Relaxed surfaces of CdIn2O4 (Fd-3m)

Miller indices refer to the conventional cell with roughly a = 9.2 Å. A slab's termination, or an adsorbate's site, needn't be the most stable one. Unless it was free, the lattice is the bulk crystal's, which may come from another functional.

A (100) slab (8 Cd, 16 In and 32 O atoms), relaxed in r2SCAN:
56
Lattice="9.2006 0 0 0 9.2006 0 0 0 23.5806" pbc="T T F"
Cd 1.141 8.051 6.723
O 2.056 2.393 6.982
O 0.23 4.514 6.982
O 6.804 7.14 6.981
O 4.683 8.966 6.981
O 8.969 0.227 7.112
O 2.518 6.679 7.111
In 6.759 0.033 7.187
O 7.073 2.123 7.22
In 9.163 2.438 7.187
In 2.324 4.469 7.188
O 4.414 4.783 7.221
In 4.728 6.873 7.187
Cd 3.446 1.155 8.109
Cd 8.04 5.75 8.108
O 7.016 0.146 9.342
O 9.05 2.179 9.342
O 2.437 4.726 9.343
O 4.47 6.76 9.342
In 6.874 2.322 9.374
In 4.613 4.584 9.375
O 0.146 7.056 9.449
In 9.158 0.036 9.469
O 4.703 2.412 9.473
O 6.784 4.493 9.473
In 2.328 6.869 9.469
O 2.14 9.051 9.45
Cd 1.143 3.453 10.546
Cd 5.743 8.053 10.547
In 4.559 2.268 11.62
O 6.74 2.456 11.639
O 4.746 4.45 11.639
In 6.928 4.638 11.621
O 2.183 7.013 11.616
O 0.103 9.093 11.616
O 4.45 0.126 11.746
O 2.417 2.16 11.747
O 9.07 4.746 11.747
O 7.037 6.78 11.746
In 0.013 6.922 11.715
In 2.273 9.185 11.714
Cd 8.046 1.15 12.974
Cd 3.44 5.755 12.974
O 2.474 0.184 13.868
In 2.158 2.273 13.902
In 0.127 4.632 13.903
O 9.012 6.722 13.869
In 6.923 7.038 13.902
In 4.563 9.068 13.902
O 4.37 2.08 13.978
O 7.116 4.826 13.977
O 0.081 2.54 14.106
O 2.204 4.365 14.106
O 4.831 6.992 14.105
O 6.655 9.115 14.104
Cd 5.742 3.453 14.369

A (100) slab with H2O added as an adsorbate (8 Cd, 2 H, 16 In and 33 O atoms), relaxed in r2SCAN with the first 15 atoms held:
59
Lattice="9.2006 0 0 0 9.2006 0 0 0 23.5806" pbc="T T F"
Cd 1.141 8.051 6.723
O 2.056 2.393 6.982
O 0.23 4.514 6.982
O 6.804 7.14 6.981
O 4.683 8.966 6.981
O 8.969 0.227 7.112
O 2.518 6.679 7.111
In 6.759 0.033 7.187
O 7.073 2.123 7.22
In 9.163 2.438 7.187
In 2.324 4.469 7.188
O 4.414 4.783 7.221
In 4.728 6.873 7.187
Cd 3.446 1.155 8.109
Cd 8.04 5.75 8.108
O 7.012 0.13 9.339
O 9.053 2.173 9.334
O 2.443 4.743 9.343
O 4.467 6.775 9.349
In 6.867 2.312 9.365
In 4.624 4.589 9.377
In 2.321 6.886 9.445
O 0.142 7.064 9.448
In 9.156 0.041 9.486
O 4.694 2.411 9.482
O 6.79 4.485 9.484
O 2.145 9.063 9.467
Cd 1.152 3.443 10.52
Cd 5.736 8.07 10.577
In 4.593 2.28 11.645
O 6.759 2.39 11.58
O 4.737 4.459 11.627
O 2.155 7.056 11.59
O 0.099 9.091 11.638
In 2.283 0.007 11.736
O 2.44 2.17 11.731
In 6.948 4.564 11.651
O 9.107 4.749 11.728
O 7.005 6.743 11.749
In 9.177 6.923 11.716
O 4.467 0.117 11.854
Cd 3.316 5.762 12.809
Cd 7.994 1.135 13.01
O 2.501 0.225 13.888
In 2.173 2.308 13.876
In 0.08 4.579 13.895
O 7.105 4.665 13.862
O 9.014 6.681 13.879
In 6.909 6.883 13.899
In 4.609 0.143 14.045
O 4.413 2.276 13.958
O 0.112 2.492 14.078
O 2.208 4.399 14.123
O 6.615 8.941 14.066
O 4.877 6.352 14.365
Cd 5.095 4.184 14.477
H 4.359 7.262 15.358
H 3.128 8.205 15.818
O 4.095 8.154 15.859

A (100) slab with H2O added as an adsorbate (8 Cd, 2 H, 16 In and 33 O atoms), relaxed in r2SCAN with the first 15 atoms held:
59
Lattice="9.2006 0 0 0 9.2006 0 0 0 23.5806" pbc="T T F"
Cd 1.141 8.051 6.723
O 2.056 2.393 6.982
O 0.23 4.514 6.982
O 6.804 7.14 6.981
O 4.683 8.966 6.981
O 8.969 0.227 7.112
O 2.518 6.679 7.111
In 6.759 0.033 7.187
O 7.073 2.123 7.22
In 9.163 2.438 7.187
In 2.324 4.469 7.188
O 4.414 4.783 7.221
In 4.728 6.873 7.187
Cd 3.446 1.155 8.109
Cd 8.04 5.75 8.108
O 7.015 0.134 9.336
O 9.062 2.182 9.336
O 2.426 4.74 9.346
O 4.457 6.771 9.345
In 6.871 2.325 9.358
In 4.608 4.589 9.388
In 9.151 0.046 9.472
O 4.695 2.41 9.469
O 6.786 4.502 9.469
In 2.332 6.865 9.519
O 0.15 7.057 9.457
O 2.139 9.047 9.457
Cd 1.135 3.473 10.545
Cd 5.723 8.061 10.545
In 4.601 2.287 11.63
O 6.79 2.406 11.561
O 4.761 4.436 11.609
In 6.909 4.596 11.631
O 0.085 9.111 11.638
In 2.268 0.04 11.678
O 2.403 2.169 11.743
O 7.028 6.793 11.743
In 9.157 6.928 11.678
O 2.105 7.092 11.697
O 4.449 0.14 11.775
O 9.056 4.747 11.775
Cd 8.006 1.19 12.965
In 4.656 0.033 13.913
O 2.538 0.174 13.928
O 4.389 2.295 13.871
In 2.235 2.352 13.878
In 9.163 4.54 13.913
Cd 4.623 4.574 13.908
O 6.901 4.808 13.871
Cd 2.51 6.684 13.869
O 9.024 6.658 13.928
In 6.844 6.961 13.879
O 0.164 2.499 14.104
O 6.698 9.032 14.104
O 2.209 4.489 14.169
O 4.707 6.988 14.167
H 0.666 7.447 15.315
H 1.761 8.533 15.308
O 1.528 7.674 15.73

A (100) slab with H2O added as an adsorbate (8 Cd, 2 H, 16 In and 33 O atoms), relaxed in r2SCAN with the first 15 atoms held:
59
Lattice="9.2006 0 0 0 9.2006 0 0 0 23.5806" pbc="T T F"
Cd 1.141 8.051 6.723
O 2.056 2.393 6.982
O 0.23 4.514 6.982
O 6.804 7.14 6.981
O 4.683 8.966 6.981
O 8.969 0.227 7.112
O 2.518 6.679 7.111
In 6.759 0.033 7.187
O 7.073 2.123 7.22
In 9.163 2.438 7.187
In 2.324 4.469 7.188
O 4.414 4.783 7.221
In 4.728 6.873 7.187
Cd 3.446 1.155 8.109
Cd 8.04 5.75 8.108
O 7.019 0.141 9.337
O 9.055 2.178 9.337
O 2.437 4.732 9.343
O 4.465 6.76 9.343
In 6.873 2.324 9.37
In 4.618 4.578 9.374
In 9.157 0.04 9.478
O 4.7 2.408 9.488
O 6.788 4.497 9.488
In 2.322 6.875 9.452
O 0.141 7.058 9.452
O 2.138 9.055 9.453
Cd 1.147 3.446 10.538
Cd 5.75 8.05 10.538
O 6.767 2.429 11.598
O 4.741 4.456 11.628
O 2.168 7.029 11.599
O 0.102 9.094 11.63
O 2.432 2.171 11.749
In 4.596 2.268 11.656
In 6.928 4.599 11.657
O 7.026 6.764 11.749
In 9.199 6.92 11.714
In 2.276 9.198 11.714
O 4.454 0.109 11.754
O 9.088 4.742 11.754
Cd 3.425 5.772 12.848
Cd 8.026 1.17 12.996
O 2.5 0.178 13.878
O 4.415 2.126 13.92
In 2.199 2.274 13.894
In 0.099 4.611 13.906
O 7.071 4.781 13.92
O 9.019 6.696 13.878
In 6.923 6.996 13.894
In 4.585 9.098 13.907
O 0.132 2.533 14.094
O 6.663 9.063 14.094
O 2.228 4.403 14.165
O 4.793 6.969 14.164
Cd 5.416 3.78 14.657
H 3.229 4.857 15.425
H 4.336 5.963 15.431
O 4.094 5.097 15.88

A (100) slab with H2O added as an adsorbate (8 Cd, 2 H, 16 In and 33 O atoms), relaxed in r2SCAN with the first 15 atoms held:
59
Lattice="9.2006 0 0 0 9.2006 0 0 0 23.5806" pbc="T T F"
Cd 1.141 8.051 6.723
O 2.056 2.393 6.982
O 0.23 4.514 6.982
O 6.804 7.14 6.981
O 4.683 8.966 6.981
O 8.969 0.227 7.112
O 2.518 6.679 7.111
In 6.759 0.033 7.187
O 7.073 2.123 7.22
In 9.163 2.438 7.187
In 2.324 4.469 7.188
O 4.414 4.783 7.221
In 4.728 6.873 7.187
Cd 3.446 1.155 8.109
Cd 8.04 5.75 8.108
O 7.022 0.139 9.336
O 9.055 2.173 9.337
O 2.431 4.73 9.34
O 4.463 6.763 9.343
In 6.87 2.323 9.371
In 4.615 4.578 9.369
In 9.157 0.035 9.485
O 4.697 2.41 9.495
O 6.787 4.497 9.485
In 2.32 6.871 9.45
O 0.142 7.053 9.462
O 2.139 9.052 9.453
Cd 1.142 3.446 10.535
Cd 5.755 8.052 10.54
O 6.775 2.434 11.589
O 4.726 4.476 11.604
O 2.168 7.022 11.599
O 0.115 9.088 11.641
O 4.465 0.124 11.748
In 4.599 2.29 11.674
In 6.908 4.603 11.655
O 7.039 6.766 11.747
In 0.006 6.911 11.728
In 2.293 9.194 11.705
O 2.422 2.174 11.758
O 9.082 4.728 11.774
Cd 3.519 5.868 12.844
Cd 8.036 1.187 12.986
O 2.525 0.149 13.874
In 2.228 2.229 13.897
O 4.415 2.182 13.9
In 0.005 4.581 13.915
O 7.01 4.743 13.907
O 9.002 6.659 13.904
In 6.915 7.001 13.895
In 4.622 9.134 13.906
O 0.18 2.533 14.115
O 2.219 4.448 14.119
O 4.826 7.005 14.144
O 6.698 9.083 14.093
Cd 5.302 3.941 14.808
H 2.708 4.57 15.023
O 3.757 4.462 16.126
H 3.906 5.351 16.464

A (100) slab with NH3 added as an adsorbate (8 Cd, 3 H, 16 In, 1 N and 32 O atoms), relaxed in r2SCAN with the first 15 atoms held:
60
Lattice="9.2006 0 0 0 9.2006 0 0 0 23.5806" pbc="T T F"
Cd 1.141 8.051 6.723
O 2.056 2.393 6.982
O 0.23 4.514 6.982
O 6.804 7.14 6.981
O 4.683 8.966 6.981
O 8.969 0.227 7.112
O 2.518 6.679 7.111
In 6.759 0.033 7.187
O 7.073 2.123 7.22
In 9.163 2.438 7.187
In 2.324 4.469 7.188
O 4.414 4.783 7.221
In 4.728 6.873 7.187
Cd 3.446 1.155 8.109
Cd 8.04 5.75 8.108
O 7.014 0.132 9.339
O 9.053 2.175 9.334
O 2.441 4.743 9.342
O 4.465 6.775 9.349
In 6.866 2.314 9.363
In 4.62 4.589 9.382
In 2.32 6.885 9.443
O 0.14 7.065 9.447
In 9.157 0.042 9.486
O 4.693 2.411 9.486
O 6.787 4.486 9.484
O 2.146 9.064 9.468
Cd 1.155 3.443 10.52
Cd 5.735 8.071 10.571
O 6.762 2.39 11.579
O 4.732 4.463 11.638
In 6.945 4.564 11.648
O 2.15 7.056 11.587
O 0.1 9.092 11.64
In 2.287 0.004 11.736
O 2.442 2.166 11.731
In 4.598 2.279 11.65
O 9.106 4.746 11.726
O 7.007 6.744 11.744
In 9.176 6.924 11.715
O 4.474 0.114 11.858
Cd 3.318 5.808 12.842
Cd 7.996 1.138 13.009
O 2.511 0.21 13.889
In 2.183 2.301 13.869
In 0.082 4.572 13.886
O 7.107 4.657 13.859
O 9.011 6.674 13.879
In 6.901 6.881 13.889
O 4.42 2.274 13.96
In 4.613 0.123 14.05
O 0.122 2.485 14.095
O 2.213 4.395 14.127
O 6.633 8.95 14.089
Cd 5.07 4.215 14.423
O 4.874 6.402 14.368
H 4.343 7.458 15.773
N 4.201 8.427 16.114
H 3.225 8.56 16.349
H 4.789 8.597 16.919

A (100) slab with NH3 added as an adsorbate (8 Cd, 3 H, 16 In, 1 N and 32 O atoms), relaxed in r2SCAN with the first 15 atoms held:
60
Lattice="9.2006 0 0 0 9.2006 0 0 0 23.5806" pbc="T T F"
Cd 1.141 8.051 6.723
O 2.056 2.393 6.982
O 0.23 4.514 6.982
O 6.804 7.14 6.981
O 4.683 8.966 6.981
O 8.969 0.227 7.112
O 2.518 6.679 7.111
In 6.759 0.033 7.187
O 7.073 2.123 7.22
In 9.163 2.438 7.187
In 2.324 4.469 7.188
O 4.414 4.783 7.221
In 4.728 6.873 7.187
Cd 3.446 1.155 8.109
Cd 8.04 5.75 8.108
O 7.02 0.142 9.336
O 9.055 2.176 9.336
O 2.435 4.733 9.342
O 4.464 6.761 9.342
In 6.872 2.325 9.369
In 4.615 4.581 9.375
In 9.158 0.039 9.48
O 4.698 2.412 9.487
O 6.784 4.498 9.487
In 2.323 6.874 9.458
O 0.143 7.057 9.455
O 2.139 9.054 9.456
Cd 1.145 3.447 10.533
Cd 5.749 8.051 10.533
O 6.768 2.429 11.591
O 4.731 4.466 11.632
O 2.171 7.026 11.608
O 0.105 9.092 11.634
O 2.429 2.167 11.742
In 4.596 2.278 11.655
In 6.919 4.601 11.655
O 7.029 6.768 11.742
In 0.001 6.918 11.717
In 2.279 9.196 11.717
O 4.458 0.115 11.75
O 9.081 4.739 11.75
Cd 3.419 5.778 12.894
Cd 8.023 1.174 12.989
O 2.512 0.184 13.886
O 4.426 2.144 13.909
In 2.204 2.28 13.882
In 0.088 4.598 13.895
O 7.052 4.77 13.909
O 9.012 6.685 13.886
In 6.916 6.993 13.882
In 4.599 9.109 13.895
O 0.131 2.522 14.108
O 6.674 9.066 14.107
O 2.216 4.398 14.169
O 4.798 6.981 14.169
Cd 5.352 3.845 14.68
H 3.192 4.848 15.768
H 4.351 6.006 15.777
N 4.135 5.061 16.125
H 4.172 5.02 17.133

A (100) slab (8 Cd, 16 In and 32 O atoms), relaxed in r2SCAN with the first 15 atoms held:
56
Lattice="9.2006 0 0 0 9.2006 0 0 0 23.5806" pbc="T T F"
Cd 1.141 8.051 6.723
O 2.056 2.393 6.982
O 0.23 4.514 6.982
O 6.804 7.14 6.981
O 4.683 8.966 6.981
O 8.969 0.227 7.112
O 2.518 6.679 7.111
In 6.759 0.033 7.187
O 7.073 2.123 7.22
In 9.163 2.438 7.187
In 2.324 4.469 7.188
O 4.414 4.783 7.221
In 4.728 6.873 7.187
Cd 3.446 1.155 8.109
Cd 8.04 5.75 8.108
O 7.016 0.14 9.334
O 9.056 2.181 9.334
O 2.438 4.735 9.346
O 4.461 6.758 9.345
In 6.873 2.323 9.368
In 4.616 4.58 9.388
In 2.316 6.881 9.426
O 0.137 7.063 9.441
O 2.134 9.06 9.441
In 9.152 0.044 9.484
O 4.699 2.413 9.495
O 6.784 4.497 9.496
Cd 1.16 3.434 10.538
Cd 5.762 8.037 10.538
O 6.785 2.412 11.586
O 2.137 7.06 11.558
O 0.098 9.098 11.641
In 2.278 0.008 11.705
O 2.445 2.154 11.738
In 4.616 2.249 11.664
O 4.742 4.455 11.677
In 6.948 4.581 11.664
O 7.043 6.752 11.738
In 9.188 6.918 11.705
O 4.465 0.088 11.76
O 9.108 4.731 11.76
Cd 3.33 5.866 12.831
Cd 8.017 1.18 13.025
O 2.545 0.149 13.88
O 4.452 2.17 13.916
In 2.254 2.256 13.894
In 0.138 4.583 13.91
O 7.027 4.744 13.916
O 9.047 6.651 13.879
In 6.941 6.942 13.894
In 4.613 9.058 13.91
O 0.186 2.522 14.097
O 2.337 4.374 14.13
O 4.822 6.859 14.13
O 6.674 9.011 14.097
Cd 5.009 4.187 14.32
